Relaxed structures from a DFT study of the etch step *RhCl + *Cl → RhCl2(g) (the Rh is an adatom, and takes Cl from the terrace) on Rh(111) with 4.0 Cl per nm² on its terrace

They can include metastable forms and reference structures, such as a clean host or a free molecule. Learned potentials proposed many of the starting structures, and made any amorphous part.

A slab (Cl5Rh65), relaxed in r2SCAN+rVV10 with the first 32 atoms held:
70
Lattice="10.7142 0 0 -5.3571 9.2788 0 0 0 22.5" pbc="T T F"
Rh 0 1.546 6
Rh 2.679 1.546 6
Rh 5.357 1.546 6
Rh 8.036 1.546 6
Rh -1.339 3.866 6
Rh 1.339 3.866 6
Rh 4.018 3.866 6
Rh 6.696 3.866 6
Rh -2.679 6.186 6
Rh 0 6.186 6
Rh 2.679 6.186 6
Rh 5.357 6.186 6
Rh -4.018 8.506 6
Rh -1.339 8.506 6
Rh 1.339 8.506 6
Rh 4.018 8.506 6
Rh 1.339 0.773 8.187
Rh 4.018 0.773 8.187
Rh 6.696 0.773 8.187
Rh 9.375 0.773 8.187
Rh 0 3.093 8.187
Rh 2.679 3.093 8.187
Rh 5.357 3.093 8.187
Rh 8.036 3.093 8.187
Rh -1.339 5.413 8.187
Rh 1.339 5.413 8.187
Rh 4.018 5.413 8.187
Rh 6.696 5.413 8.187
Rh -2.679 7.732 8.187
Rh 0 7.732 8.187
Rh 2.679 7.732 8.187
Rh 5.357 7.732 8.187
Rh 2.681 0 10.333
Rh 8.036 0.004 10.311
Rh 4.012 2.311 10.3
Rh 9.367 2.319 10.338
Rh -0.008 4.638 10.336
Rh 2.672 4.634 10.329
Rh 5.37 4.634 10.342
Rh -4.012 6.958 10.328
Rh 1.336 6.968 10.331
Rh 0.014 0.003 10.399
Rh 1.339 2.335 10.36
Rh 6.701 2.323 10.359
Rh -2.679 4.639 10.407
Rh -1.327 6.948 10.361
Rh 4.018 6.959 10.362
Rh -0.016 9.263 10.369
Rh 0.02 1.544 12.534
Rh 5.366 1.528 12.459
Rh 8.023 1.533 12.502
Rh 2.683 1.553 12.537
Rh -1.36 3.848 12.536
Rh 1.379 3.855 12.501
Rh 4.026 3.902 12.456
Rh -2.675 6.156 12.523
Rh 0.002 6.198 12.511
Rh 2.716 6.19 12.489
Rh 5.351 6.186 12.481
Rh -4.032 8.525 12.525
Rh -1.32 8.526 12.529
Rh 1.332 8.527 12.51
Rh 4.028 8.495 12.529
Rh 6.697 3.879 12.588
Rh 4.296 2.501 14.418
Cl 1.399 5.56 14.386
Cl -2.687 7.718 14.384
Cl 2.662 9.144 14.422
Cl -0.577 2.736 14.506
Cl 6.262 3.641 14.944

A slab (Cl5Rh65), relaxed in r2SCAN+rVV10 with the first 32 atoms held:
70
Lattice="10.7142 0 0 -5.3571 9.2788 0 0 0 22.5" pbc="T T F"
Rh 0 1.546 6
Rh 2.679 1.546 6
Rh 5.357 1.546 6
Rh 8.036 1.546 6
Rh -1.339 3.866 6
Rh 1.339 3.866 6
Rh 4.018 3.866 6
Rh 6.696 3.866 6
Rh -2.679 6.186 6
Rh 0 6.186 6
Rh 2.679 6.186 6
Rh 5.357 6.186 6
Rh -4.018 8.506 6
Rh -1.339 8.506 6
Rh 1.339 8.506 6
Rh 4.018 8.506 6
Rh 1.339 0.773 8.187
Rh 4.018 0.773 8.187
Rh 6.696 0.773 8.187
Rh 9.375 0.773 8.187
Rh 0 3.093 8.187
Rh 2.679 3.093 8.187
Rh 5.357 3.093 8.187
Rh 8.036 3.093 8.187
Rh -1.339 5.413 8.187
Rh 1.339 5.413 8.187
Rh 4.018 5.413 8.187
Rh 6.696 5.413 8.187
Rh -2.679 7.732 8.187
Rh 0 7.732 8.187
Rh 2.679 7.732 8.187
Rh 5.357 7.732 8.187
Rh 2.679 0.002 10.334
Rh 1.343 2.317 10.329
Rh -0.006 4.65 10.321
Rh 2.681 4.643 10.315
Rh 8.029 4.644 10.327
Rh 1.333 6.969 10.337
Rh 0.004 9.276 10.338
Rh 2.673 9.278 10.317
Rh 5.348 9.273 10.331
Rh 4.008 2.322 10.378
Rh 6.688 2.33 10.399
Rh 9.374 2.319 10.367
Rh 5.345 4.633 10.355
Rh -4.023 6.977 10.361
Rh -1.368 6.977 10.365
Rh 4.032 6.955 10.368
Rh 5.358 1.55 12.526
Rh -0.021 1.584 12.488
Rh 2.665 1.578 12.486
Rh 8.044 1.56 12.528
Rh 6.701 3.848 12.521
Rh -1.328 3.874 12.495
Rh 1.307 3.885 12.464
Rh -2.63 6.205 12.521
Rh 0.002 6.171 12.523
Rh 2.666 6.184 12.482
Rh 5.332 6.2 12.515
Rh -4.027 8.5 12.511
Rh -1.301 8.479 12.535
Rh 1.356 8.484 12.521
Rh 3.999 8.484 12.508
Rh 3.992 3.871 12.583
Cl 8.17 0.062 14.428
Cl 1.192 0.756 14.375
Cl 6.737 5.425 14.368
Cl 4.619 0.45 14.5
Rh 1.517 5.29 14.479
Cl 3.462 4.095 14.904

A slab (Cl5Rh65), relaxed in r2SCAN+rVV10 with the first 32 atoms held:
70
Lattice="10.7142 0 0 -5.3571 9.2788 0 0 0 22.5" pbc="T T F"
Rh 0 1.546 6
Rh 2.679 1.546 6
Rh 5.357 1.546 6
Rh 8.036 1.546 6
Rh -1.339 3.866 6
Rh 1.339 3.866 6
Rh 4.018 3.866 6
Rh 6.696 3.866 6
Rh -2.679 6.186 6
Rh 0 6.186 6
Rh 2.679 6.186 6
Rh 5.357 6.186 6
Rh -4.018 8.506 6
Rh -1.339 8.506 6
Rh 1.339 8.506 6
Rh 4.018 8.506 6
Rh 1.339 0.773 8.187
Rh 4.018 0.773 8.187
Rh 6.696 0.773 8.187
Rh 9.375 0.773 8.187
Rh 0 3.093 8.187
Rh 2.679 3.093 8.187
Rh 5.357 3.093 8.187
Rh 8.036 3.093 8.187
Rh -1.339 5.413 8.187
Rh 1.339 5.413 8.187
Rh 4.018 5.413 8.187
Rh 6.696 5.413 8.187
Rh -2.679 7.732 8.187
Rh 0 7.732 8.187
Rh 2.679 7.732 8.187
Rh 5.357 7.732 8.187
Rh 2.682 0 10.328
Rh 8.035 0.004 10.32
Rh -1.344 2.332 10.34
Rh 4.008 2.32 10.303
Rh -0.001 4.637 10.318
Rh 2.671 4.631 10.347
Rh -1.335 6.95 10.341
Rh 4.019 6.97 10.343
Rh 0.018 -0.001 10.351
Rh 1.331 2.322 10.377
Rh 6.704 2.316 10.372
Rh 5.359 4.633 10.355
Rh 8.025 4.639 10.394
Rh 1.342 6.945 10.364
Rh 6.689 6.947 10.35
Rh -0.023 9.264 10.352
Rh 4.01 3.863 12.445
Rh 0.042 1.548 12.512
Rh 5.388 1.5 12.472
Rh 8.018 1.549 12.51
Rh 2.688 1.556 12.537
Rh -1.335 3.883 12.52
Rh 1.348 3.859 12.535
Rh -2.697 6.165 12.507
Rh 0.028 6.184 12.521
Rh 2.689 6.211 12.522
Rh 5.342 6.194 12.527
Rh -4.008 8.525 12.504
Rh -1.308 8.523 12.525
Rh 1.314 8.505 12.474
Rh 4.012 8.507 12.486
Rh 6.71 3.854 12.589
Cl 9.381 0.833 14.381
Rh 4.334 2.492 14.427
Cl -0.002 4.644 14.418
Cl -2.681 7.724 14.375
Cl 3.99 6.272 14.516
Cl 6.349 3.552 14.941

A slab (Cl5Rh65, net moment 3.4 μB), relaxed in r2SCAN+rVV10 with the first 32 atoms held:
70
Lattice="10.7142 0 0 -5.3571 9.2788 0 0 0 22.5" pbc="T T F"
Rh 0 1.546 6
Rh 2.679 1.546 6
Rh 5.357 1.546 6
Rh 8.036 1.546 6
Rh -1.339 3.866 6
Rh 1.339 3.866 6
Rh 4.018 3.866 6
Rh 6.696 3.866 6
Rh -2.679 6.186 6
Rh 0 6.186 6
Rh 2.679 6.186 6
Rh 5.357 6.186 6
Rh -4.018 8.506 6
Rh -1.339 8.506 6
Rh 1.339 8.506 6
Rh 4.018 8.506 6
Rh 1.339 0.773 8.187
Rh 4.018 0.773 8.187
Rh 6.696 0.773 8.187
Rh 9.375 0.773 8.187
Rh 0 3.093 8.187
Rh 2.679 3.093 8.187
Rh 5.357 3.093 8.187
Rh 8.036 3.093 8.187
Rh -1.339 5.413 8.187
Rh 1.339 5.413 8.187
Rh 4.018 5.413 8.187
Rh 6.696 5.413 8.187
Rh -2.679 7.732 8.187
Rh 0 7.732 8.187
Rh 2.679 7.732 8.187
Rh 5.357 7.732 8.187
Rh 2.682 0.001 10.331
Rh 8.035 0.003 10.324
Rh -1.343 2.331 10.342
Rh 4.008 2.32 10.307
Rh -0.001 4.636 10.32
Rh -1.334 6.951 10.345
Rh 4.019 6.97 10.345
Rh 1.331 2.322 10.379
Rh 6.705 2.316 10.375
Rh 2.671 4.63 10.35
Rh 5.36 4.632 10.357
Rh 8.025 4.639 10.398
Rh 1.343 6.945 10.366
Rh 6.69 6.946 10.354
Rh -5.338 9.277 10.354
Rh -0.023 9.264 10.356
Rh 4.009 3.864 12.448
Rh 0.041 1.548 12.514
Rh 5.39 1.499 12.475
Rh 2.686 1.555 12.541
Rh 8.018 1.55 12.512
Rh -1.335 3.883 12.521
Rh 1.348 3.859 12.536
Rh -2.697 6.164 12.509
Rh 0.027 6.183 12.523
Rh 2.689 6.209 12.524
Rh 5.341 6.192 12.53
Rh -4.008 8.524 12.507
Rh -1.309 8.523 12.528
Rh 1.314 8.505 12.479
Rh 4.012 8.506 12.49
Rh 6.709 3.853 12.592
Cl 9.38 0.839 14.384
Rh 4.328 2.486 14.426
Cl 0.003 4.64 14.423
Cl -2.682 7.722 14.379
Cl 3.986 6.276 14.518
Cl 6.346 3.548 14.944

A slab (Cl3Rh64, net moment 2 μB), relaxed in r2SCAN+rVV10 with the first 32 atoms held:
67
Lattice="10.7142 0 0 -5.3571 9.2788 0 0 0 22.5" pbc="T T F"
Rh 0 1.546 6
Rh 2.679 1.546 6
Rh 5.357 1.546 6
Rh 8.036 1.546 6
Rh -1.339 3.866 6
Rh 1.339 3.866 6
Rh 4.018 3.866 6
Rh 6.696 3.866 6
Rh -2.679 6.186 6
Rh 0 6.186 6
Rh 2.679 6.186 6
Rh 5.357 6.186 6
Rh -4.018 8.506 6
Rh -1.339 8.506 6
Rh 1.339 8.506 6
Rh 4.018 8.506 6
Rh 1.339 0.773 8.187
Rh 4.018 0.773 8.187
Rh 6.696 0.773 8.187
Rh 9.375 0.773 8.187
Rh 0 3.093 8.187
Rh 2.679 3.093 8.187
Rh 5.357 3.093 8.187
Rh 8.036 3.093 8.187
Rh -1.339 5.413 8.187
Rh 1.339 5.413 8.187
Rh 4.018 5.413 8.187
Rh 6.696 5.413 8.187
Rh -2.679 7.732 8.187
Rh 0 7.732 8.187
Rh 2.679 7.732 8.187
Rh 5.357 7.732 8.187
Rh 2.68 0 10.332
Rh 8.033 0.001 10.328
Rh -1.342 2.328 10.342
Rh 4.015 2.319 10.329
Rh 0 4.64 10.322
Rh 2.671 4.633 10.344
Rh 5.357 4.638 10.329
Rh -4.012 6.958 10.327
Rh -1.332 6.957 10.347
Rh 1.329 6.957 10.346
Rh 1.326 2.32 10.376
Rh 6.713 2.31 10.358
Rh -2.67 4.651 10.376
Rh 4.015 6.975 10.357
Rh -5.342 9.275 10.355
Rh -0.015 9.269 10.362
Rh 0.028 1.543 12.505
Rh 2.701 1.575 12.49
Rh 5.353 1.559 12.493
Rh 7.993 1.56 12.52
Rh -1.349 3.88 12.524
Rh 1.362 3.866 12.539
Rh 4.027 3.862 12.489
Rh 6.673 3.859 12.493
Rh -2.709 6.157 12.511
Rh 0.031 6.186 12.528
Rh 2.701 6.189 12.48
Rh 5.333 6.156 12.485
Rh -4.026 8.508 12.505
Rh -1.305 8.537 12.527
Rh 1.325 8.5 12.488
Rh 4.007 8.464 12.518
Cl 9.366 0.762 14.367
Cl 0 4.627 14.419
Cl -2.69 7.736 14.37

A slab (Cl3Rh64, net moment 3 μB), relaxed in r2SCAN+rVV10 with the first 32 atoms held:
67
Lattice="10.7142 0 0 -5.3571 9.2788 0 0 0 22.5" pbc="T T F"
Rh 0 1.546 6
Rh 2.679 1.546 6
Rh 5.357 1.546 6
Rh 8.036 1.546 6
Rh -1.339 3.866 6
Rh 1.339 3.866 6
Rh 4.018 3.866 6
Rh 6.696 3.866 6
Rh -2.679 6.186 6
Rh 0 6.186 6
Rh 2.679 6.186 6
Rh 5.357 6.186 6
Rh -4.018 8.506 6
Rh -1.339 8.506 6
Rh 1.339 8.506 6
Rh 4.018 8.506 6
Rh 1.339 0.773 8.187
Rh 4.018 0.773 8.187
Rh 6.696 0.773 8.187
Rh 9.375 0.773 8.187
Rh 0 3.093 8.187
Rh 2.679 3.093 8.187
Rh 5.357 3.093 8.187
Rh 8.036 3.093 8.187
Rh -1.339 5.413 8.187
Rh 1.339 5.413 8.187
Rh 4.018 5.413 8.187
Rh 6.696 5.413 8.187
Rh -2.679 7.732 8.187
Rh 0 7.732 8.187
Rh 2.679 7.732 8.187
Rh 5.357 7.732 8.187
Rh 2.677 0 10.331
Rh 8.037 0 10.331
Rh -1.339 2.318 10.331
Rh 1.339 2.319 10.331
Rh 4.014 2.318 10.329
Rh 6.7 2.318 10.329
Rh 0 4.641 10.334
Rh 5.357 4.644 10.329
Rh -4.019 6.96 10.331
Rh -1.338 6.958 10.334
Rh 1.338 6.958 10.334
Rh 4.019 6.96 10.331
Rh 0 0 10.419
Rh -2.661 4.649 10.39
Rh 2.661 4.649 10.39
Rh 0 9.259 10.39
Rh 0 1.524 12.526
Rh 2.708 1.564 12.484
Rh 5.357 1.564 12.492
Rh 8.006 1.564 12.484
Rh -1.374 3.876 12.524
Rh 1.374 3.876 12.525
Rh 4.033 3.857 12.492
Rh 6.681 3.857 12.492
Rh -2.687 6.151 12.524
Rh 0 6.186 12.482
Rh 2.687 6.151 12.525
Rh 5.357 6.151 12.484
Rh -4.037 8.517 12.526
Rh -1.314 8.53 12.525
Rh 1.314 8.53 12.524
Rh 4.037 8.517 12.526
Cl 0 3.095 14.379
Cl -2.677 7.731 14.378
Cl 2.677 7.732 14.379

A slab (Cl3Rh64, net moment 2.3 μB), relaxed in r2SCAN+rVV10 with the first 32 atoms held:
67
Lattice="10.7142 0 0 -5.3571 9.2788 0 0 0 22.5" pbc="T T F"
Rh 0 1.546 6
Rh 2.679 1.546 6
Rh 5.357 1.546 6
Rh 8.036 1.546 6
Rh -1.339 3.866 6
Rh 1.339 3.866 6
Rh 4.018 3.866 6
Rh 6.696 3.866 6
Rh -2.679 6.186 6
Rh 0 6.186 6
Rh 2.679 6.186 6
Rh 5.357 6.186 6
Rh -4.018 8.506 6
Rh -1.339 8.506 6
Rh 1.339 8.506 6
Rh 4.018 8.506 6
Rh 1.339 0.773 8.187
Rh 4.018 0.773 8.187
Rh 6.696 0.773 8.187
Rh 9.375 0.773 8.187
Rh 0 3.093 8.187
Rh 2.679 3.093 8.187
Rh 5.357 3.093 8.187
Rh 8.036 3.093 8.187
Rh -1.339 5.413 8.187
Rh 1.339 5.413 8.187
Rh 4.018 5.413 8.187
Rh 6.696 5.413 8.187
Rh -2.679 7.732 8.187
Rh 0 7.732 8.187
Rh 2.679 7.732 8.187
Rh 5.357 7.732 8.187
Rh 2.681 0.001 10.33
Rh 5.359 0.001 10.33
Rh 8.035 0.001 10.333
Rh 1.338 2.322 10.328
Rh 6.696 2.319 10.333
Rh 0.001 4.638 10.328
Rh 5.358 4.639 10.329
Rh -1.337 6.961 10.33
Rh 4.018 6.96 10.329
Rh -0.003 0.017 10.361
Rh 4.033 2.328 10.39
Rh 9.361 2.312 10.362
Rh -2.666 4.628 10.361
Rh 2.663 4.631 10.358
Rh 6.679 6.949 10.357
Rh 1.354 6.968 10.39
Rh 0.012 1.505 12.525
Rh 2.69 1.519 12.488
Rh 5.324 1.556 12.528
Rh 8.044 1.551 12.511
Rh 4.021 3.837 12.522
Rh -1.37 3.897 12.526
Rh 1.345 3.87 12.506
Rh 6.712 3.884 12.485
Rh -2.675 6.198 12.492
Rh -0.019 6.21 12.488
Rh 2.654 6.203 12.522
Rh 5.395 6.208 12.521
Rh -4.006 8.503 12.492
Rh -1.369 8.489 12.487
Rh 1.33 8.472 12.527
Rh 4.041 8.51 12.485
Cl 6.691 0.77 14.377
Cl 0.009 3.098 14.373
Cl 4.022 5.415 14.374

A slab (Cl5Rh65, net moment 3.2 μB), relaxed in r2SCAN+rVV10 with the first 32 atoms held:
70
Lattice="10.7142 0 0 -5.3571 9.2788 0 0 0 22.5" pbc="T T F"
Rh 0 1.546 6
Rh 2.679 1.546 6
Rh 5.357 1.546 6
Rh 8.036 1.546 6
Rh -1.339 3.866 6
Rh 1.339 3.866 6
Rh 4.018 3.866 6
Rh 6.696 3.866 6
Rh -2.679 6.186 6
Rh 0 6.186 6
Rh 2.679 6.186 6
Rh 5.357 6.186 6
Rh -4.018 8.506 6
Rh -1.339 8.506 6
Rh 1.339 8.506 6
Rh 4.018 8.506 6
Rh 1.339 0.773 8.187
Rh 4.018 0.773 8.187
Rh 6.696 0.773 8.187
Rh 9.375 0.773 8.187
Rh 0 3.093 8.187
Rh 2.679 3.093 8.187
Rh 5.357 3.093 8.187
Rh 8.036 3.093 8.187
Rh -1.339 5.413 8.187
Rh 1.339 5.413 8.187
Rh 4.018 5.413 8.187
Rh 6.696 5.413 8.187
Rh -2.679 7.732 8.187
Rh 0 7.732 8.187
Rh 2.679 7.732 8.187
Rh 5.357 7.732 8.187
Rh 2.676 0.003 10.325
Rh 5.358 -0.001 10.326
Rh 10.71 0.002 10.327
Rh -1.341 2.325 10.326
Rh 4.017 2.33 10.349
Rh -2.678 4.639 10.326
Rh 0.001 4.644 10.35
Rh 2.681 4.638 10.332
Rh 5.347 4.635 10.349
Rh 6.692 6.96 10.326
Rh 2.673 9.277 10.326
Rh 1.34 2.312 10.393
Rh 6.691 2.323 10.416
Rh -1.344 6.962 10.391
Rh 1.335 6.955 10.351
Rh 4.024 6.962 10.393
Rh 0.016 1.568 12.519
Rh 2.644 1.556 12.516
Rh 5.377 1.554 12.528
Rh 8.011 1.561 12.524
Rh 6.7 3.845 12.528
Rh -1.34 3.867 12.479
Rh 1.313 3.851 12.512
Rh -2.67 6.205 12.499
Rh 2.679 6.216 12.512
Rh 5.331 6.211 12.516
Rh -4.031 8.513 12.471
Rh -1.352 8.488 12.5
Rh 1.338 8.506 12.479
Rh 4.008 8.481 12.518
Rh 4.003 3.876 12.553
Rh -0.02 6.197 12.598
Cl 4.01 0.725 14.37
Cl 9.373 0.773 14.382
Cl 6.735 5.444 14.37
Rh 1.685 5.21 14.579
Cl 3.649 4.079 14.902
Cl -0.273 6.343 14.972

A slab (Cl5Rh65, net moment 2.9 μB), relaxed in r2SCAN+rVV10 with the first 32 atoms held:
70
Lattice="10.7142 0 0 -5.3571 9.2788 0 0 0 22.5" pbc="T T F"
Rh 0 1.546 6
Rh 2.679 1.546 6
Rh 5.357 1.546 6
Rh 8.036 1.546 6
Rh -1.339 3.866 6
Rh 1.339 3.866 6
Rh 4.018 3.866 6
Rh 6.696 3.866 6
Rh -2.679 6.186 6
Rh 0 6.186 6
Rh 2.679 6.186 6
Rh 5.357 6.186 6
Rh -4.018 8.506 6
Rh -1.339 8.506 6
Rh 1.339 8.506 6
Rh 4.018 8.506 6
Rh 1.339 0.773 8.187
Rh 4.018 0.773 8.187
Rh 6.696 0.773 8.187
Rh 9.375 0.773 8.187
Rh 0 3.093 8.187
Rh 2.679 3.093 8.187
Rh 5.357 3.093 8.187
Rh 8.036 3.093 8.187
Rh -1.339 5.413 8.187
Rh 1.339 5.413 8.187
Rh 4.018 5.413 8.187
Rh 6.696 5.413 8.187
Rh -2.679 7.732 8.187
Rh 0 7.732 8.187
Rh 2.679 7.732 8.187
Rh 5.357 7.732 8.187
Rh 5.355 0 10.323
Rh 10.711 0.003 10.325
Rh -1.339 2.323 10.323
Rh 4.02 2.332 10.348
Rh -2.68 4.64 10.326
Rh 2.682 4.64 10.328
Rh 1.33 6.954 10.348
Rh 4.007 6.952 10.34
Rh 6.693 6.957 10.327
Rh 8.046 0.006 10.386
Rh 1.355 2.321 10.367
Rh 6.677 2.312 10.355
Rh -0.011 4.634 10.376
Rh 5.364 4.644 10.399
Rh -1.334 6.968 10.373
Rh -2.695 9.275 10.353
Rh 5.365 1.544 12.507
Rh 8.037 1.518 12.522
Rh 0.009 1.563 12.479
Rh 2.643 1.564 12.518
Rh 1.324 3.845 12.515
Rh -1.328 3.869 12.507
Rh 6.679 3.883 12.517
Rh -2.68 6.194 12.479
Rh 2.664 6.207 12.49
Rh 5.356 6.17 12.511
Rh -4.021 8.517 12.502
Rh -1.347 8.484 12.502
Rh 1.351 8.512 12.486
Rh 3.989 8.525 12.519
Rh 4.021 3.882 12.556
Rh -0.015 6.199 12.59
Cl 4.018 0.736 14.371
Cl 8.033 3.086 14.381
Cl 5.364 7.752 14.378
Rh 1.694 5.213 14.579
Cl 3.723 4.184 14.889
Cl -0.319 6.269 14.962

A slab (Cl5Rh65, net moment 2.1 μB), relaxed in r2SCAN+rVV10 with the first 32 atoms held:
70
Lattice="10.7142 0 0 -5.3571 9.2788 0 0 0 22.5" pbc="T T F"
Rh 0 1.546 6
Rh 2.679 1.546 6
Rh 5.357 1.546 6
Rh 8.036 1.546 6
Rh -1.339 3.866 6
Rh 1.339 3.866 6
Rh 4.018 3.866 6
Rh 6.696 3.866 6
Rh -2.679 6.186 6
Rh 0 6.186 6
Rh 2.679 6.186 6
Rh 5.357 6.186 6
Rh -4.018 8.506 6
Rh -1.339 8.506 6
Rh 1.339 8.506 6
Rh 4.018 8.506 6
Rh 1.339 0.773 8.187
Rh 4.018 0.773 8.187
Rh 6.696 0.773 8.187
Rh 9.375 0.773 8.187
Rh 0 3.093 8.187
Rh 2.679 3.093 8.187
Rh 5.357 3.093 8.187
Rh 8.036 3.093 8.187
Rh -1.339 5.413 8.187
Rh 1.339 5.413 8.187
Rh 4.018 5.413 8.187
Rh 6.696 5.413 8.187
Rh -2.679 7.732 8.187
Rh 0 7.732 8.187
Rh 2.679 7.732 8.187
Rh 5.357 7.732 8.187
Rh 2.677 0.003 10.316
Rh 1.349 2.329 10.344
Rh -2.68 4.646 10.321
Rh 0.003 4.647 10.347
Rh 2.682 4.635 10.333
Rh 6.689 6.965 10.338
Rh -5.354 9.272 10.338
Rh -0.008 9.271 10.34
Rh 2.675 9.274 10.322
Rh 4.024 2.317 10.386
Rh 6.688 2.337 10.353
Rh 9.36 2.314 10.351
Rh 5.345 4.634 10.35
Rh 4.024 6.943 10.368
Rh -1.341 6.954 10.385
Rh 1.338 6.968 10.38
Rh 2.656 1.549 12.52
Rh -0.023 1.559 12.472
Rh 5.35 1.567 12.503
Rh 8.073 1.557 12.517
Rh -1.334 3.845 12.482
Rh 1.3 3.831 12.497
Rh 6.704 3.859 12.505
Rh -2.662 6.184 12.489
Rh 2.694 6.22 12.518
Rh 5.324 6.212 12.522
Rh -4.045 8.534 12.522
Rh -1.362 8.51 12.512
Rh 1.35 8.494 12.51
Rh 4.031 8.502 12.483
Rh 3.999 3.857 12.559
Rh -0.009 6.193 12.6
Cl 2.664 0.003 14.419
Cl 6.708 0.78 14.376
Cl 6.737 5.433 14.364
Rh 1.753 5.135 14.566
Cl 3.667 3.906 14.912
Cl -0.183 6.304 14.976
